Relaxed structures: amorphous As21Se52Te27

A learned potential made each cell by melting and quenching, and DFT then relaxed it at 0 K.

A cell of the glass, with its volume free (As20Se50Te26), relaxed in r2SCAN+rVV10:
96
Lattice="14.4131 0 0 0 14.4131 0 0 0 14.4131" pbc="T T T"
Se 2.62 5.563 0.081
Te 5.471 12.137 0.071
Se 10.976 11.84 0.174
Te 9.307 13.763 0.281
Se 9.074 8.077 0.547
Se 0.108 10.146 0.5
As 11.061 1.224 0.834
Te 8.988 2.937 0.874
As 1.246 12.144 1.272
Se 4.206 13.89 1.44
Se 6 1.036 1.493
Te 6.533 5.033 1.521
Te 5.129 8.217 1.648
As 0.772 5.724 1.684
Se 12.288 7.455 1.808
Se 4.317 10.585 2.052
Se 13.823 13.592 2.099
Se 11.08 11.03 2.339
Te 8.81 9.814 2.481
As 13.949 9.044 2.591
Te 4.774 3.348 2.877
Se 1.488 7.601 2.988
Se 1.284 3.84 3.144
Te 10.155 4.211 3.095
Te 7.3 13.711 3.342
Se 7.925 5.386 3.672
Se 11.128 0.066 3.981
Se 2.319 0.594 4.085
Se 13.633 3.89 4.274
Te 4.355 5.807 4.294
Se 0.522 11.46 4.304
As 0.157 13.933 4.364
Se 10.697 8.319 4.515
As 3.614 13.085 4.75
Te 9.403 1.555 4.826
Se 6.974 8.425 4.904
Se 8.529 11.746 4.907
Se 5.645 14.299 5.232
As 6.391 10.744 5.391
Se 3.646 9.106 5.724
Te 12.952 7.915 5.762
As 9.009 8.37 6.3
Te 1.359 10.105 6.318
Se 3.689 4.452 6.362
Te 13.591 5.309 6.418
Se 9.427 6.012 6.48
Se 10.841 2.819 6.648
Se 8.425 0.15 7.012
Te 11.084 12.656 7.047
Se 3.064 12.943 7.123
Te 14.235 1.792 7.667
Se 13.332 11.69 7.742
Se 6.535 10.667 7.818
Te 3.762 0.816 8.049
As 3.238 6.195 7.951
Se 7.503 3.413 8.102
As 4.408 9.491 8.058
Se 5.364 7.27 8.32
As 9.395 1.869 8.357
As 8.532 5.536 8.67
Te 9.646 11.548 9.129
Se 12.491 0.721 9.177
Te 10.949 8.704 9.187
Se 1.67 1.246 9.394
As 10.594 4.483 9.62
Se 12.105 6.307 9.644
Te 1.13 8.802 9.595
Se 3.24 4.578 9.74
As 13.7 13.079 9.751
As 0.934 5.222 10.035
Se 3.746 12.625 10.636
Se 6.04 13.046 10.836
Se 6.189 3.417 11.102
Se 1.003 10.723 11.213
Te 11.635 12.393 11.224
Se 4.786 9.426 11.257
Se 1.094 7.108 11.54
Te 14.11 3.559 11.614
As 10.138 8.285 11.663
Se 9.722 4.57 11.884
Se 8.61 10.109 11.881
Te 8.39 2.361 11.959
As 4.437 7.204 12.108
As 3.273 10.992 12.365
Se 6.774 6.845 12.703
Se 12.204 9.107 12.652
Te 13.445 14.273 12.697
Se 6.134 14.38 12.767
Te 3.313 1.559 12.903
Se 11.682 1.831 12.991
Se 4.89 3.641 13.05
Se 1.429 13.032 13.454
Se 1.146 2.758 13.586
As 7.26 8.993 13.671
Te 12.901 6.968 13.783
As 3.235 7.869 14.275

A cell of the glass, with its volume free (As22Se54Te28), relaxed in r2SCAN+rVV10:
104
Lattice="14.7552 0 0 0 14.7552 0 0 0 14.7552" pbc="T T T"
Se 6.496 7.906 0.19
Se 0.428 7.996 0.265
As 2.575 6.905 0.491
Te 1.144 1.821 0.679
As 11.776 12.136 0.677
Se 12.807 14.317 0.756
As 9.848 7.496 0.868
Te 6.599 1.633 0.965
Se 11.616 4.672 1.317
Se 0.254 4.14 1.355
As 5.338 6.182 1.413
Se 3.413 10.091 1.429
Te 8.995 14.221 1.679
Se 9.487 9.711 1.758
As 7.089 10.161 1.938
Te 3.84 12.551 2.115
Te 7.683 5.274 2.158
Se 1.995 5.406 2.317
Te 13.504 10.899 2.332
Se 11.34 6.671 2.593
Te 10.948 2.714 2.808
Te 3.691 0.992 2.93
Se 6.815 3.116 3.161
As 12.784 14.256 3.207
Se 4.406 7.444 3.311
Te 7.909 12.184 3.47
Te 0.452 13.228 3.483
Se 13.274 1.827 3.562
Te 14.503 7.732 4.224
Te 11.295 10.145 4.338
Se 9.602 0.371 4.445
Se 1.644 0.732 4.412
Te 5.653 0.132 4.777
Se 4.371 11.295 4.928
As 2.171 10.399 5.087
Te 13.538 5.228 5.246
Te 5.823 6.55 5.225
Te 7.182 9.655 5.172
Te 4.597 4.09 5.548
Se 9.478 8.639 5.666
As 9.914 5.009 5.762
Se 13.249 9.242 5.797
As 8.366 1.997 6.142
Se 2.46 8.258 6.264
As 9.749 13.577 6.261
As 3.861 13.85 6.456
Se 11.813 6.104 6.834
Se 10.44 2.964 6.878
Se 1.194 11.734 6.885
Se 11.949 14.362 6.902
Se 14.702 2.435 7.331
Se 8.143 5.823 7.311
Te 2.82 4.936 7.602
Se 8.271 0.167 7.693
Se 4.171 1.243 7.721
As 4.206 8.777 7.819
Se 0.661 0.238 7.905
Se 5.213 12.463 7.875
Te 6.967 3.699 8.151
As 0.836 9.852 8.37
Te 8.366 10.324 8.706
Se 4.369 6.521 8.775
Se 14.731 6.736 8.819
Te 12.077 10.969 9.077
As 11.501 13.612 9.132
Se 13.616 3.295 9.219
As 2.414 1.223 9.36
Se 2.893 9.831 9.622
As 5.29 13.951 9.8
Se 9.241 8.216 9.929
Se 12.877 7.7 9.991
Se 8.609 3.34 10.079
Se 14.414 11.095 10.111
As 0.52 4.779 10.194
Se 13.39 14.461 10.306
Se 3.001 13.963 10.585
Te 8.304 12.178 10.733
Se 11.763 5.824 10.824
Se 4.489 3.04 10.929
Se 5.837 12.125 11.342
Se 6.117 5.971 11.512
Se 2.44 7.349 11.894
As 7.134 3.812 11.969
Te 7.776 7.829 12.025
Se 11.322 2.269 12.157
Te 13.8 5.291 12.314
Te 11.892 14.499 12.365
Te 11.092 9.619 12.486
Te 7.668 0.816 12.725
As 0.523 8.7 12.739
Se 1.992 10.682 12.679
As 4.196 1.747 12.867
Se 1.735 2.154 13.004
Se 12.716 11.516 13.239
Se 2.363 5.465 13.326
Se 9.032 4.549 13.376
As 9.645 2.305 13.872
Se 8.832 13.59 13.904
Se 11.815 7.954 14.238
As 4.795 9.634 14.241
Te 0.855 12.437 14.179
Se 4.999 3.352 14.53
Se 3.078 13.589 14.535
Se 6.527 11.278 14.57

A cell of the glass, with its volume free (As20Se50Te26), relaxed in r2SCAN+rVV10:
96
Lattice="14.3412 0 0 0 14.3412 0 0 0 14.3412" pbc="T T T"
As 0.22 10.417 0.009
Se 11.608 12.436 0.103
As 13.201 14.316 0.165
As 4.262 6.527 0.294
As 7.17 12.386 0.286
Se 6.303 5.285 0.433
Te 8.76 10.236 0.415
Se 12.428 7.303 0.632
Se 11.273 1.433 1.061
Se 0.609 2.369 1.285
As 9.822 5.685 1.446
As 10.052 13.737 1.426
Te 2.775 1.077 1.539
Se 5.034 8.376 1.6
As 4.787 2.842 1.699
Se 2.664 5.44 1.795
Se 6.186 0.882 1.902
As 2.769 9.192 1.905
Se 12.113 5.481 2.133
As 11.988 9.236 2.076
Se 3.395 11.493 2.285
Se 14.213 13.677 2.26
Se 8.221 9.404 2.798
Se 8.71 4.176 3.028
As 12.705 12.071 3.151
Se 13.825 8.67 3.537
Te 6.966 5.973 3.552
Se 10.293 8.577 3.709
Se 7.02 12.389 3.701
Se 10.658 13.203 3.731
Te 11.472 2.666 3.967
As 3.081 5.665 4.2
Te 5.834 0.255 4.568
Se 13.741 1.82 4.63
Se 0.794 5.242 4.571
Se 4.067 3.436 4.735
Te 2.951 11.191 4.782
Se 13.906 12.329 5.244
Se 4.786 9.516 5.306
As 13.178 9.169 5.825
Te 6.931 10.921 5.778
Se 2.345 0.409 5.935
Te 7.993 7.09 5.867
Se 12.033 7.051 6.045
As 13.013 0.076 6.139
Te 6.938 3.106 6.331
As 2.475 2.812 6.455
Te 10.892 4.068 6.454
Se 1.009 8.488 6.678
As 0.486 6.138 6.916
Se 9.494 12.357 7.073
Te 5.62 13.104 7.268
Te 9.215 2 7.445
Se 0.625 0.227 7.575
Se 12.944 3.342 7.716
Te 6.607 5.463 7.711
Se 2.795 5.82 7.672
As 10.159 10.168 8.148
Se 3.844 1.842 8.241
Te 11.192 7.123 8.522
Se 2.614 11.373 8.531
Te 7.968 13.588 8.751
Se 8.054 9.252 8.994
Se 4.676 10.393 9.044
Se 11.494 0.212 9.121
Te 12.881 12.365 9.385
As 2.211 4.387 9.545
Se 4.49 3.586 9.738
Te 13.695 6.675 9.927
Se 3.713 8.479 10.272
Se 10.928 10.988 10.266
Se 8.609 3.902 10.469
Te 12.786 3.983 10.456
Te 0.538 10.027 10.474
Se 5.392 0.001 10.712
Se 5.651 7.252 10.664
Te 2.03 12.308 11.164
As 8.807 9.152 11.337
As 6.222 12.176 11.362
Te 11.45 1.128 11.524
Te 2.041 6.136 11.483
Se 10.202 7.17 11.528
Te 8.728 1.624 11.628
Te 1.495 1.569 11.712
As 8.532 5.536 12.302
Se 6.718 8.529 12.374
Se 13.221 9.792 12.479
Se 8.378 12.764 12.582
Te 3.795 0.664 12.958
Se 13.117 4.284 13.184
Te 1.272 3.899 13.402
Se 5.115 11.778 13.522
Se 0.954 12.581 13.629
Se 5.24 3.29 13.698
Se 9.902 4.245 13.793
Se 2.235 9.174 13.888

A cell of the glass, with its volume free (As22Se54Te28), relaxed in r2SCAN+rVV10:
104
Lattice="14.778 0 0 0 14.778 0 0 0 14.778" pbc="T T T"
As 4.243 1.992 0.299
Te 5.573 11.182 0.255
Se 9.522 1.625 0.364
As 12.684 2.263 0.9
Te 7.3 8.203 0.918
Se 3.135 9.732 0.891
Se 13.922 10.985 1.328
Se 6.37 1.914 1.449
As 1.166 3.205 1.442
Te 9.016 6.102 1.51
Se 11.17 0.544 1.613
Se 10.246 9.999 1.744
As 4.924 13.332 1.698
As 13.493 5.62 2.094
As 0.241 8.957 2.053
Se 5.328 5.137 2.179
Se 14.47 1.513 2.331
Se 2.994 1.981 2.382
Se 2.733 12.767 2.539
As 11.919 11.563 2.577
Se 0.9 5.058 3.03
Se 13.172 7.78 3.108
As 3.339 10.497 3.253
Te 8.74 12.425 3.391
As 5.682 3.085 3.451
Se 12.048 4.548 3.707
Se 4.232 6.402 3.817
Se 7.913 14.725 4.009
Te 5.929 8.483 4.128
Se 1.218 9.788 4.117
Se 7.903 3.58 4.259
Se 12.121 10.37 4.66
Te 8.595 7.53 4.941
As 11.435 6.233 5.366
Te 7.46 10.923 5.4
Se 5.625 12.762 5.362
Se 2.647 3.097 5.623
Se 14.532 13.076 5.603
Te 2.844 14.292 5.646
Se 13.026 1.785 5.804
Se 9.175 0.578 5.949
Se 5.609 1.536 6.216
Te 3.521 11.525 6.175
Te 0.549 4.365 6.339
As 7.818 2.544 6.443
Se 14.506 8.092 6.41
Se 4.791 8.887 6.399
Te 12.177 12.294 6.365
Se 10.268 4.562 6.583
Te 2.101 6.715 6.77
Te 4.366 4.785 6.92
As 14.592 0.262 6.985
Se 13.005 6.495 7.281
Te 8.19 6.166 7.357
As 11.66 1.803 7.77
Se 3.108 14.705 8.186
Te 0.347 10.254 8.282
Se 5.67 7.017 8.518
Te 9.395 11.983 8.499
As 5.006 1.36 8.572
Se 12.797 14.61 8.622
Te 7.655 14.125 8.737
Te 0.418 3.168 8.948
As 7.701 9.87 8.911
Se 3.814 3.466 9.091
Se 12.718 3.529 9.186
Te 2.786 9.547 9.351
Se 5.709 11.052 9.42
Se 0.307 12.611 9.7
Te 11.778 9.896 9.983
Se 6.458 5.361 10.085
Se 2.31 6.098 10.685
As 2.406 12.55 10.828
Se 7.249 2.441 10.916
As 9.342 3.606 10.93
Te 6.51 12.997 10.982
Te 11.093 12.316 11.092
Se 10.123 8.274 11.178
Se 8.186 9.581 11.245
Te 1.633 0.436 11.482
Se 3.801 1.661 11.503
Se 10.792 1.809 11.505
Te 13.424 7.254 11.627
As 2.321 8.261 11.733
As 14.244 10.697 12.125
As 6.782 6.429 12.254
Se 4.714 8.536 12.392
Se 7.353 0.789 12.634
As 1.708 4.905 12.695
Se 14.013 5.025 12.665
Se 13.051 12.562 12.925
As 9.7 0.351 13.096
Se 8.637 4.587 13.093
Te 1.858 11.387 13.114
Se 5.253 5.035 13.429
Se 13.536 1.525 13.523
Se 13.358 8.929 13.617
Se 10.32 5.958 14.119
Te 0.984 0.363 14.234
Te 9.715 11.088 14.249
Se 1.752 6.74 14.256
Se 4.225 14.436 14.411
Te 4.389 7.218 14.737
Se 7.861 12.74 14.685

A cell of the glass, with its volume free (As20Se50Te26), relaxed in r2SCAN+rVV10:
96
Lattice="14.5026 0 0 0 14.5026 0 0 0 14.5026" pbc="T T T"
As 5.665 12.343 0.113
Te 9.602 0.257 0.565
Se 11.655 3.027 0.624
Se 2.649 4.396 0.607
Se 3.334 12.285 0.808
Se 8.133 3.52 1.059
Te 8.132 7.566 1.123
Te 12.699 11.559 1.118
As 2.184 6.682 1.259
As 8.973 11.277 1.771
Se 1.363 0.852 1.895
Te 3.873 0.785 1.969
Se 14.376 6.623 1.959
Se 10.535 7.065 2.051
Se 6.521 11.269 2.069
Te 12.649 13.968 2.443
Se 7.626 5.147 2.681
Te 7.794 14.436 2.827
Se 12.796 9.987 3.161
Se 3.308 6.519 3.376
Te 4.204 8.987 3.416
Se 0.413 13.972 3.638
Te 4.452 2.884 3.666
As 10.048 5.377 3.659
Se 9.065 9.816 3.675
Te 9.473 1.896 3.806
Se 2.294 10.763 3.753
Se 0.209 3.577 4.308
As 0.044 6.074 4.305
Se 11.057 10.805 4.483
Se 12.332 6.673 4.725
Se 12.686 2.755 4.913
Se 8.923 6.587 5.468
Te 5.646 1.226 5.596
Se 5.258 8.831 5.604
Te 3.076 13.655 5.831
As 2.518 11.024 6.133
Te 7.618 3.096 6.214
Te 9.961 0.857 6.395
Se 8.196 11.755 6.408
Se 11.882 13.55 6.399
Te 1.303 8.144 6.734
Se 0.215 11.445 6.796
As 10.544 6.228 7.222
Se 2.416 2.239 7.408
Te 3.56 6.736 7.363
As 1.335 0.082 7.613
Te 12.336 3.261 7.567
As 7.435 13.693 7.594
Se 14.274 4.957 7.749
Te 10.415 8.797 7.81
As 7.128 10.351 8.14
As 10.856 12.292 8.199
Se 5.983 3.738 8.271
As 7.048 5.988 8.402
As 0.455 9.856 8.625
Se 5.739 12.29 8.702
Se 13.262 1.449 8.958
As 1.164 3.452 9.041
Se 9.214 5.221 9.064
Se 9.33 13.991 9.2
Se 2.85 5.167 9.349
Se 12.759 12.456 9.719
Se 2.404 13.791 9.713
Se 6.736 1.741 9.921
Te 2.67 10.531 9.866
Se 6.126 7.202 10.183
As 9.534 8.41 10.246
Se 8.369 10.552 10.206
Se 2.152 8.071 10.543
As 4.589 2.185 11.039
Te 10.852 2.407 11.049
Se 11.625 9.247 11.219
As 0.561 14.469 11.219
Te 6.923 13.904 11.464
Te 11.31 12.435 11.849
As 0.521 9.033 12.011
Se 14.481 3.343 12.32
Se 5.499 3.997 12.359
Se 8.846 3.049 12.484
Se 4.839 0.334 12.629
Te 7.327 6.98 12.625
Te 11.963 0.481 12.735
Se 1.613 1.646 12.65
Te 3.306 5.176 12.738
Se 5.718 10.726 12.796
Se 14.132 6.976 12.865
Se 0.418 12.714 12.87
As 2.665 11.814 12.99
Te 11.924 8.239 13.547
Te 5.031 8.325 13.454
Se 8.56 13.092 13.519
Se 1.919 9.698 13.884
As 9.898 4.455 14.176
Se 13.727 3.976 14.45
Se 9.141 9.696 14.421

A cell of the glass, with its volume free (As22Se54Te28), relaxed in r2SCAN+rVV10:
104
Lattice="14.8028 0 0 0 14.8028 0 0 0 14.8028" pbc="T T T"
Se 4.283 12.682 0.068
Te 6.049 8.828 0.185
Te 9.6 3.496 0.287
Se 12.935 9.648 0.747
As 12.239 11.995 0.72
As 0.294 2.009 0.937
Te 7.745 6.864 0.913
Te 10.108 8.382 0.934
As 11.965 0.541 0.995
Se 4.866 4.467 1.021
Se 1.079 5.356 1.016
Se 2.338 0.706 1.219
Se 11.494 6.177 1.231
Se 8.071 14.582 1.337
Se 11.858 2.901 1.496
Se 0.901 12.103 1.465
Te 5.693 0.663 1.582
As 2.465 10.342 1.757
Te 2.67 4.248 2.578
Te 8.536 11.114 2.823
Se 11.116 12.024 2.798
Se 13.356 0.007 2.93
Se 5.697 11.156 2.872
Se 0.898 9.076 3.136
Se 4.308 7.682 3.303
Se 5.933 2.49 3.363
Se 9.344 5.054 3.903
Se 5.465 13.262 4.314
As 12.298 1.542 4.44
Te 7.631 6.995 4.357
Se 14.188 3.078 4.489
As 5.594 9.341 4.514
Se 13.907 6.506 4.604
As 2.389 8.069 4.739
Se 12.485 9.997 4.778
Te 14.653 12.004 4.962
Te 8.87 0.303 5.081
Se 1.625 13.985 5.115
Te 9.968 8.28 5.156
Te 4.655 1.242 5.288
As 12.734 4.654 5.543
Te 8.94 12.268 5.746
Se 3.592 9.904 5.828
As 8.952 3.799 5.931
Se 6.636 4.5 6.123
Te 13.149 8.191 6.443
Te 12.354 12.931 6.406
Te 6.186 12.214 6.512
Se 13.02 0.57 6.554
Se 2.014 3.551 6.798
As 2.987 13.12 6.911
Se 9.102 9.677 7.038
Se 5.836 2.579 7.192
Te 0.841 10.258 7.394
Se 8.65 0.555 7.627
As 1.327 1.42 7.641
Se 3.951 6.301 7.587
Se 9.867 5.181 7.701
Se 13.507 4.696 7.828
Se 3.544 0.4 8.064
As 1.614 6.935 8.232
Se 9.805 13.435 8.287
As 11.483 3.548 8.484
Se 1.396 12.468 8.586
As 3.329 4.239 8.71
Se 7.568 7.225 8.696
Te 11.735 10.48 8.843
As 5.642 8.621 9.101
Se 1.702 8.873 9.544
Se 6.539 10.815 9.685
As 13.209 14.262 9.779
Se 0.713 2.176 9.886
Te 11.55 7.99 9.913
Se 1.661 5.425 10.086
As 6.339 5.62 10.104
As 6.338 1.587 10.567
Se 8.415 2.839 10.671
Se 11.37 4.345 10.738
Se 0.5 0.043 10.839
Te 13.372 11.836 10.78
As 4.799 13.534 11
Te 8.675 10.837 11.208
Se 11.529 0.388 11.337
Se 5.378 7.517 11.255
Se 7.058 14.241 11.453
Se 7.79 4.754 11.887
Se 3.838 3.85 12.018
Te 9.665 8.443 11.974
Te 12.599 2.502 12.192
Se 3.613 0.451 12.264
Te 4.515 11.482 12.648
As 5.33 2.117 12.771
Se 0.906 10.317 13.024
As 13.464 9.361 13.189
Se 14.241 7.087 13.353
Te 11.995 5.919 13.528
Te 4.304 5.722 13.764
Se 10.47 12.313 13.974
Te 8.923 1.086 14.084
Se 0.79 3.709 14.093
Se 13.886 0.504 14.257
Se 2.254 9.052 14.436
As 2.014 13.546 14.623
Te 8.294 10.907 14.676
